Relaxed surfaces of SeY3Te2 (P-3m1)

Miller indices refer to the conventional cell with roughly a = 4.2 Å, c = 10.5 Å. A slab's termination, or an adsorbate's site, needn't be the most stable one. Unless it was free, the lattice is the bulk crystal's, which may come from another functional.

A (01-12) slab (5 Se, 10 Te and 15 Y atoms), relaxed in r2SCAN:
30
Lattice="4.2579 0 0 0 12.8223 0 0 0 27.6542" pbc="T T F"
Te 2.129 6.517 7.171
Te 2.129 2.103 7.467
Se 2.129 10.708 7.614
Y 0 8.661 7.927
Y 0 4.388 7.976
Y 0 12.701 8.109
Y 2.129 6.398 10.338
Y 2.129 1.961 10.642
Y 2.129 10.892 10.572
Se 0 0.019 10.871
Te 0 4.216 10.944
Te 0 8.607 10.854
Y 0 0.181 13.645
Se 2.129 2.121 13.827
Te 2.129 6.312 13.795
Y 0 8.532 13.827
Te 2.129 10.752 13.859
Y 0 4.061 14.01
Te 0 0.026 16.71
Se 0 4.222 16.783
Te 0 8.457 16.8
Y 2.129 2.28 17.012
Y 2.129 6.172 17.082
Y 2.129 10.666 17.317
Y 0 4.363 19.546
Y 0 8.403 19.728
Y 0 12.676 19.678
Se 2.129 6.356 20.04
Te 2.129 2.139 20.187
Te 2.129 10.547 20.483
